Relaxed structures: amorphous As23Ge11Si7Se59

A learned potential made each cell by melting and quenching, and DFT then relaxed it at 0 K.

A cell of the glass, with its volume free (As22Ge11Se58Si7), relaxed in r2SCAN+rVV10:
98
Lattice="14.3821 0 0 0 14.3821 0 0 0 14.3821" pbc="T T T"
As 14.113 0.406 0.034
Se 14.101 3.787 0.063
Ge 4.027 3.668 0.266
Se 6.389 4.078 0.263
Se 10.43 2.885 0.739
Se 3.436 1.471 0.849
Se 10.731 13.331 0.986
Se 5.057 7.797 1.286
Se 1.952 9.683 1.397
Se 7.321 0.279 1.541
As 8.075 8.173 1.514
Ge 14.069 8.984 1.456
Se 2.712 5.172 1.575
Se 5.489 11.261 1.626
Se 12.147 5.844 1.809
As 12.68 14.248 2.032
As 11.912 2.187 2.498
Se 14.175 6.833 2.494
Se 10.093 9.144 2.557
Si 9.271 14.011 2.576
Si 4.431 6.137 2.738
Se 13.202 10.811 2.731
As 6.261 9.284 2.783
Si 1.077 11.017 3.05
Ge 6.448 12.982 2.969
Se 1.988 13.094 2.984
Se 6.037 4.581 3.221
Si 10.874 7.133 3.242
Se 10.16 1.267 3.907
Se 8.493 12.361 4.004
Se 9.427 5.638 4.196
Se 3.665 7.148 4.626
Se 5.127 14.128 4.605
As 3.796 10.576 4.901
Se 12.273 7.891 4.973
Se 1.446 10.019 5.069
As 3.143 12.957 5.132
Ge 5.337 4.005 5.428
Se 3.035 3.26 5.503
As 13.107 5.46 5.584
Se 13.674 2.638 5.704
Se 7.193 2.587 5.755
Ge 5.169 6.283 6.288
As 10.332 8.64 6.259
Se 14.139 13.323 6.306
Se 6.989 7.805 6.412
As 9.038 6.431 6.459
Se 0.712 6.468 6.451
As 11.458 2.844 6.801
Ge 2.199 4.746 7.191
Se 4.48 10.151 7.152
Se 11.832 5.128 7.597
Se 1.239 0.041 7.73
Se 10.675 12.233 7.662
As 6.879 1.504 7.927
Ge 14.358 2.025 7.937
Ge 13.022 11.92 7.907
As 13.679 9.509 8.011
Se 3.795 6.187 8.227
Se 11.474 8.553 8.376
As 2.723 11.07 8.534
Se 4.885 2.506 8.711
Se 12.173 1.666 8.772
Se 1.287 3.618 9.084
Se 7.249 11.566 9.063
As 6.977 3.623 9.157
Se 3.811 12.901 9.613
Si 10.941 12.715 9.889
As 2.949 9.125 10.092
Se 13.215 12.898 10.094
Se 9.505 0.063 10.351
As 13.488 9.5 10.521
Si 5.537 11.741 10.57
Se 13.879 7.083 10.747
Si 8.355 12.511 10.841
Se 9.907 7.29 10.971
Se 7.469 2.828 11.348
Se 10.144 11.203 11.404
Se 11.343 3.995 11.483
Se 4.803 9.771 11.465
Se 6.139 6.617 11.576
As 1.266 9.918 11.723
Se 1.676 0.926 11.927
As 1.499 12.854 12.106
Se 3.652 3.949 12.283
Ge 6.012 4.388 12.345
Se 6.629 12.794 12.294
As 11.21 6.074 12.617
Ge 8.204 7.242 12.616
Se 12.479 0.762 12.704
As 0.572 7.72 12.796
As 3.848 0.716 12.948
Ge 12.219 2.984 13.456
Se 3.467 12.766 13.512
Se 12.997 8.844 13.764
Se 7.94 9.316 13.804
Se 14.196 12.448 13.804
Se 9.198 5.678 14.076

A cell of the glass, with its volume free (As24Ge11Se60Si7), relaxed in r2SCAN+rVV10:
102
Lattice="14.5632 0 0 0 14.5632 0 0 0 14.5632" pbc="T T T"
As 7.684 5.574 0.125
Se 4.54 6.467 0.064
Se 5.517 0.697 0.617
Se 9.425 0.143 0.69
Ge 4.798 4.09 0.731
Se 11.833 4.136 0.684
As 1.148 5.537 0.971
Se 9.146 7.148 1.215
As 11.98 8.582 1.194
Se 13.463 10.494 1.366
Se 1.597 7.77 1.706
Se 6.952 4.266 1.972
Se 5.919 9.479 2.127
As 13.447 5.217 2.187
As 3.806 6.877 2.327
Se 2.831 4.521 2.5
Se 2.694 11.112 2.867
Se 11.954 14.071 2.86
Se 14.058 3.324 3.424
As 10.031 6.434 3.376
Se 11.21 8.552 3.516
As 7.971 9.455 3.463
Se 5.946 12.858 3.544
Si 4.832 10.857 3.56
Se 0.923 14.082 3.558
Se 4.174 1.55 4.063
As 7.692 7.069 4.144
Se 10.242 2.573 4.298
Si 13.482 13.493 4.46
Si 11.085 0.508 4.72
As 2.164 12.475 4.814
Se 13.374 11.244 4.944
Ge 4.251 13.904 4.878
As 8.003 2.089 5.127
Ge 0.487 4.505 5.344
As 2.428 6.162 5.271
Se 13.647 6.604 5.4
Ge 2.586 2.764 5.485
Se 9.489 13.669 5.544
Se 4.688 9.954 5.643
Ge 7.064 9.717 5.786
Se 4.128 4.634 5.881
Se 12.898 0.366 6.132
Se 7.542 4.056 6.398
Se 7.623 7.543 6.531
Se 1.37 9.376 6.469
Se 10.658 5.662 6.817
As 8.503 0.655 7.1
Se 5.267 13.724 7.05
Se 11.523 9.085 7.159
Si 12.884 5.645 7.298
As 12.656 11.227 7.255
Se 8.085 11.255 7.278
Se 1.976 1.319 7.367
Se 14.019 3.69 7.394
As 1.828 7.227 7.461
Ge 9.406 3.968 7.905
Se 10.412 1.836 8.063
Se 4.184 7.289 8.2
As 0.158 10.276 8.342
Ge 3.967 0.643 8.355
Se 0.824 12.614 8.434
Se 5.409 2.461 8.965
Se 3.813 10.579 9.059
Se 13.323 6.556 9.337
As 7.256 10.274 9.34
As 12.07 8.622 9.446
Se 2.081 4.611 9.915
As 9.785 7.818 9.946
Si 2.52 12.263 9.887
Se 8.306 4.514 9.963
Si 3.464 6.455 10.159
Se 6.944 12.475 10.215
Se 3.446 14.231 10.458
Ge 4.118 3.555 10.613
Se 9.295 10.066 10.611
Si 3.457 9.827 11.175
Se 11.839 3.471 11.308
Se 5.252 5.557 11.28
Se 2.191 7.936 11.339
Se 10.316 13.645 11.6
As 12.742 13.628 11.603
Ge 9.868 4.743 11.731
Se 7.168 0.71 12.017
Se 2.053 11.427 11.979
Se 10.296 7.031 12.186
Se 5.413 9.599 12.326
As 5.701 12.017 12.27
Se 3.58 2.26 12.515
Se 13.13 11.426 12.458
Se 14.074 6.357 12.932
As 1.608 5.094 13.065
As 10.452 0.925 13.158
Ge 13.039 4.219 13.213
Se 0.475 2.954 13.297
As 5.82 2.348 13.465
Se 12.788 0.404 13.643
Se 9.003 3.754 13.73
Se 7.409 11.889 13.955
Ge 7.418 14.234 14.132
As 11.924 11.758 14.527
Se 10.363 9.908 14.554

A cell of the glass, with its volume free (As22Ge11Se58Si7), relaxed in r2SCAN+rVV10:
98
Lattice="14.3025 0 0 0 14.3025 0 0 0 14.3025" pbc="T T T"
Se 3.318 5.488 0.116
As 1.242 4.231 0.264
Se 9.317 6.412 0.323
Se 6.141 7.456 0.839
Se 2.719 9.328 0.825
As 8.833 10.306 0.846
As 2.113 0.725 1.262
Se 11.098 9.597 1.379
Se 12.808 6.474 1.556
As 2.144 7.025 1.573
Se 14.102 0.526 1.937
Se 8.992 12.175 2.394
Se 2.702 13.088 2.605
Se 8.192 2.839 2.741
Se 0.905 4.194 2.68
Se 4.627 3.501 2.798
As 11.283 11.519 2.817
Si 6.149 8.408 2.907
Ge 2.492 2.46 3.028
Se 5.54 10.621 3.042
Se 8.286 8.164 3.585
Si 0.951 14.033 3.744
Se 11.741 2.636 3.753
Ge 6.306 2.405 4.04
Se 1.858 10.107 4.055
Se 4.568 7.46 4.276
Si 4.046 9.676 4.481
Se 9.934 5.299 4.732
Se 6.08 0.112 4.78
Ge 9.511 2.693 4.863
Se 11.238 10.106 4.901
Se 1.868 1.387 5.069
Se 13.937 12.72 5.055
As 7.939 6.531 5.329
Se 10.611 13.884 5.606
As 12.891 2.219 5.791
Se 7.681 11.41 6.027
As 1.581 11.597 5.965
Se 13.948 4.389 6.056
Ge 10.051 11.644 6.18
Se 6.565 3.354 6.277
As 11.261 6.647 6.472
Se 4.465 10.437 6.595
Ge 6.257 1.107 6.907
As 9.165 7.953 6.951
Se 0.287 10.157 7.426
Se 3.132 4.265 7.459
As 3.364 8.484 7.501
Se 11.165 2.745 7.557
Ge 10.471 0.51 7.81
Ge 0.863 3.726 8.022
Se 4.38 0.703 8.311
As 7.809 11.96 8.344
Se 8.058 0.278 8.474
Se 0.551 1.404 8.466
As 14.297 6.926 8.517
Se 10.114 11.329 8.535
Se 5.254 7.535 8.645
As 10.941 5.773 8.792
Se 8.666 6.518 8.849
Se 12.124 7.929 8.952
Ge 4.255 2.977 9.149
As 2.038 9.891 9.088
Se 11.861 13.89 9.509
Se 6.481 3.671 9.597
Se 14.158 4.914 9.841
As 13.081 1.685 10.091
Se 1.155 8.024 10.297
Se 4.867 11.131 10.262
Si 5.483 8.907 10.442
Se 14.048 11.681 10.9
Se 2.912 3.452 11.017
Se 7.663 9.091 11.1
Se 9.035 1.891 11.432
As 2.003 14.291 11.457
Si 6.932 2.656 11.662
Ge 6.681 11.149 11.818
Se 8.236 12.899 11.783
As 10.507 3.952 11.926
Se 10.892 9.922 11.87
Se 4.245 7.811 11.991
Se 5.581 0.835 12.079
Se 14.235 1.053 12.149
Se 12.028 6.337 12.159
As 1.418 10.707 12.403
As 8.583 5.577 12.495
As 3.4 1.748 12.624
Si 12.608 11.223 12.605
Ge 9.712 11.559 13.148
Se 2.351 12.796 13.287
Se 6.829 4.134 13.379
Se 11.535 13.003 13.6
Ge 4.742 8.972 14.005
Se 5.768 11.142 14
Se 11.34 3.386 14.124
Se 14.028 10.204 14.058
Si 11.451 5.68 14.201
As 0.311 6.534 14.262

A cell of the glass, with its volume free (As24Ge11Se60Si7), relaxed in r2SCAN+rVV10:
102
Lattice="14.4418 0 0 0 14.4418 0 0 0 14.4418" pbc="T T T"
Se 6.093 7.632 0.025
Se 6.431 13.811 0.131
Se 2.563 6.336 0.75
As 11.92 10.038 1.043
Se 3.583 9.988 1.242
As 7.758 10.571 1.22
Si 4.22 7.87 1.317
As 13.857 8.507 1.263
Se 12.721 6.411 1.55
Se 9.879 13.623 1.528
Se 7.863 2.762 1.762
Se 1.905 13.094 2.028
Se 0.486 3.587 2.409
Se 8.909 6.088 2.499
As 6.103 13.839 2.472
Ge 2.4 5 2.717
Ge 8.309 0.497 2.752
Se 2.866 0.604 2.958
As 9.693 3.846 2.955
Se 10.759 9.467 3.046
Se 4.264 3.561 3.054
Ge 11.015 7.09 3.056
Se 6.771 11.628 3.118
Se 5.266 7.441 3.31
Si 1.094 1.843 3.78
As 1.937 9.576 3.869
Se 13.609 0.657 4.031
As 1.762 12.055 4.192
As 5.998 4.767 4.283
As 13.762 11.669 4.389
Se 1.755 6.353 4.553
Se 9.653 0.887 4.679
Se 14.128 9.349 4.8
Si 3.808 7.252 5.064
Se 11.595 6.087 5.163
As 9.014 3.126 5.294
Se 6.658 2.653 5.352
Se 8.711 8.647 5.577
Se 1.766 2.899 5.691
Se 10.37 12.068 5.773
Se 3.286 9.276 5.928
Se 5.036 5.765 6.293
Ge 13.78 0.226 6.395
Si 10.258 7.249 6.642
Se 14.05 12.324 6.749
Si 9.851 10.15 6.86
Se 7.024 13.44 7.025
As 6.712 11.092 7.318
As 2.918 14.138 7.259
Se 11.73 0.957 7.366
As 1.205 1.461 7.481
Se 11.561 8.894 7.626
As 1.53 5.375 7.896
Ge 10.694 13.285 7.853
As 4.84 1.208 8.049
Se 9.379 5.828 8.106
Se 14.354 7.161 8.121
Se 8.438 1.728 8.649
Se 4.012 3.36 8.747
Se 8.585 10.676 8.75
Se 3.246 6.716 8.97
Se 4.807 10.813 8.968
As 8.445 13.743 8.979
Se 12.365 12.01 9.126
Se 2.019 13.329 9.32
Se 6.542 7.477 9.405
Se 1.336 10.048 9.674
Se 0.649 4.284 9.882
Ge 9.029 7.645 9.942
As 1.285 7.632 10.07
Se 5.387 0.343 10.244
Ge 4.109 12.833 10.226
Se 11.029 3.527 10.339
As 2.433 2.752 10.457
Si 9.272 2.192 10.715
Ge 5.742 9.185 10.739
Se 13.727 0.593 10.793
Se 11.526 11.705 11.356
Se 9.762 0.215 11.803
Ge 2.304 10.343 11.831
Se 8.677 6.243 12.047
Se 3.746 8.43 11.966
Se 7.405 10.216 12.004
Ge 12.071 13.924 12.021
Se 12.678 6.204 12.056
As 12.007 8.549 12.122
Se 7.672 2.825 12.224
Se 3.611 3.972 12.16
Ge 10.629 5.03 12.155
Se 3.709 12.18 12.423
Si 0.013 1.138 12.917
Se 0.034 3.393 13.176
As 14.244 8.473 13.26
Se 2.176 0.692 13.436
Se 0.582 10.742 13.411
As 9.186 1.998 13.957
As 2.331 3.078 13.973
Se 10.492 8.797 13.978
Se 10.892 3.665 14.124
As 5.812 10.028 14.098
Se 12.944 14.391 14.182
As 8.474 12.515 14.352

A cell of the glass, with its volume free (As22Ge11Se58Si7), relaxed in r2SCAN+rVV10:
98
Lattice="14.3361 0 0 0 14.3361 0 0 0 14.3361" pbc="T T T"
Se 6.135 9.579 0.139
Se 12.772 1.912 0.356
Se 5.587 2.073 0.529
Se 2.084 0.964 0.697
Ge 7.676 7.837 0.698
Se 13.856 12.467 0.743
Se 7.995 13.852 0.792
Se 6.861 5.601 0.924
Se 3.17 4.686 0.997
As 10.92 9.057 1.07
Ge 0.833 4.445 1.226
Se 4.213 12.37 1.286
As 12.597 6.33 1.403
Ge 5.792 14.206 1.49
As 0.31 2.109 1.84
Se 10.7 4.891 1.865
As 14.299 10.391 1.917
Se 11.372 1.152 2.047
Si 5.49 10.62 2.061
Se 9.019 8.543 2.506
Se 14.296 5.739 3.037
Se 12.16 9.873 2.991
Se 4.167 9.116 3.189
Se 7.24 11.327 3.333
As 11.369 3.183 3.399
As 14.205 13.61 3.667
Se 5.73 0.609 3.757
Se 0.959 11.456 3.807
Se 9.114 2.535 3.98
Ge 6.065 12.833 4.74
As 2.898 5.873 4.833
Se 5.325 5.976 4.954
Se 12.277 13.289 5.135
Se 2.902 3.467 5.232
Se 1.152 0.403 5.421
As 10.761 6.475 5.37
Si 4.293 9.836 5.391
Se 9.631 9.948 5.413
Se 3.954 12.083 5.547
Se 8.415 5.952 5.74
Si 8.613 3.68 5.857
Ge 4.954 4.061 6.289
Se 2.318 9.107 6.35
Se 6.743 2.488 6.429
Se 6.117 9.054 6.517
Se 12.933 8.928 6.608
Se 7.544 13.027 6.583
Si 13.855 13.793 6.691
Se 13.725 4.189 6.791
Ge 7.851 10.683 6.823
As 2.176 6.805 7.047
As 10.601 8.424 6.986
Ge 11.628 5.125 7.265
Se 0.553 11.95 7.59
Se 10.064 3.185 7.663
Se 11.076 12.036 7.948
Se 12.823 0.718 8.265
As 13.003 10.668 8.307
As 4.236 6.765 8.444
Se 4.467 4.372 8.582
Se 2.587 1.028 8.989
As 0.176 4.184 9.134
Se 8.061 10.194 9.111
As 8.34 4.147 9.211
Se 4.316 11.389 9.302
Ge 0.324 1.705 9.36
As 11.764 6.145 9.518
Se 6.192 0.582 9.623
Se 9.414 6.182 9.903
As 9.968 11.44 10.041
Se 12.479 4.037 10.41
As 2.902 6.489 10.525
Se 10.869 9.255 10.51
Se 10.369 0.874 10.599
Ge 5.225 13.072 10.699
Se 2.17 8.711 10.848
Se 5.882 8.5 10.894
As 13.196 9.7 10.963
Ge 8.844 2.486 11.068
Si 2.487 1.055 11.291
As 4.152 10.089 11.332
Se 12.962 12.074 11.378
Se 6.37 5.034 11.568
Se 0.221 1.072 11.66
As 6.687 1.489 11.825
Se 6.916 12.058 12.013
Se 3.277 3.083 12.06
As 4.802 6.797 12.182
Se 3.518 13.652 12.321
As 8.24 13.962 12.667
Se 9.464 3.714 13.078
Se 8.938 7.456 13.058
Si 7.938 5.389 13.232
Se 13.417 9.087 13.401
Ge 12.496 11.269 13.567
Se 13.82 5.377 13.861
Si 3.456 2.648 14.316
Se 10.247 11.165 14.271

A cell of the glass, with its volume free (As24Ge11Se60Si7), relaxed in r2SCAN+rVV10:
102
Lattice="14.5831 0 0 0 14.5831 0 0 0 14.5831" pbc="T T T"
Ge 8.107 2.739 0.038
Ge 11.298 13.622 0.37
As 6.927 10.294 0.63
As 1.932 4.227 0.752
Se 13.526 12.527 0.778
Se 4.501 1.588 0.888
Se 0.325 9.063 0.896
Si 13.814 7.097 1.22
As 14.386 3.016 1.378
Se 11.677 1.291 1.486
Se 4.92 7.1 1.494
As 7.336 7.088 1.526
Se 11.575 6.987 1.674
Se 6.889 13.48 2.213
Se 1.117 1.233 2.4
Se 8.036 2.577 2.39
As 3.019 2.711 2.424
Ge 6.139 1.133 2.531
Se 8.013 9.199 2.516
Se 1.936 11.785 2.579
Se 10.432 12.707 2.763
Si 0.646 9.916 2.998
Ge 12.806 12.312 2.976
Se 0.077 6.122 3.108
As 11.086 0.391 3.608
Si 12.414 6.089 3.59
Se 13.252 10.269 4.086
Se 11.701 3.984 4.167
Se 1.983 8.846 4.519
Se 13.186 14.101 4.489
Si 2.783 11.002 4.571
Se 3.106 5.297 4.732
Se 5.053 11.067 4.723
Se 5.528 1.25 4.832
As 6.404 3.505 5.053
Se 5.978 7.384 5.273
Se 11.869 7.316 5.427
Se 0.311 2.816 5.52
As 8.71 2.822 5.71
Se 1.609 12.574 5.786
Ge 11.35 5.142 6.222
As 2.574 3.474 6.305
Si 4.563 5.957 6.34
As 5.471 9.425 6.49
Se 7.833 9.804 6.606
Se 10.382 12.108 6.745
Se 9.038 4.969 6.752
Se 12.021 1.228 7.242
Se 5.584 4.09 7.236
As 8.033 12.113 7.271
Si 13.733 2.75 7.471
Se 8.335 1.433 7.672
As 1.607 5.32 7.756
Se 0.639 9.777 7.867
Se 2.325 0.961 8.108
Se 12.773 4.739 8.124
As 1.68 11.932 8.095
Se 3.543 6.742 8.206
Se 11.463 8.823 8.482
As 10.301 2.426 8.61
Se 14.218 13.161 8.67
As 10.742 12.589 9.107
As 0.549 2.107 9.364
Se 8.516 11.834 9.648
Se 4.994 13.139 9.644
Se 8.277 7.068 9.694
Se 1.583 4.177 9.894
As 12.128 10.593 9.986
Ge 3.428 0.278 10.084
Ge 1.325 9.282 10.056
Ge 10.364 7.959 10.366
Se 3.625 9.383 10.361
Se 0.177 7.292 10.591
Se 10.08 1.209 10.698
As 9.027 4.997 10.726
As 12.475 1.026 10.886
Ge 0.12 12.997 10.982
Se 4.937 1.775 11.113
Se 11.175 5.945 11.347
As 6.343 14.359 11.285
Se 10.663 9.834 11.775
Se 0.588 10.801 11.865
Se 1.853 14.388 11.853
Ge 3.274 11.204 12.067
Se 12.638 13.479 12.094
Se 6.276 7.814 12.422
Se 12.894 2.662 12.57
Se 3.089 6.205 12.697
As 1.09 7.482 12.828
As 8.395 5.5 13.084
Se 5.395 13.352 13.322
Se 2.039 2.839 13.357
Se 6.471 4.074 13.578
Se 8.593 0.603 13.663
Se 14.017 5.983 13.813
As 0.037 1.603 13.935
Ge 4.395 7.843 13.868
As 7.935 8.364 14.046
Se 10.015 3.967 14.065
Se 3.497 9.967 14.216
Se 8.651 11.713 14.243
Si 7.31 13.521 14.551
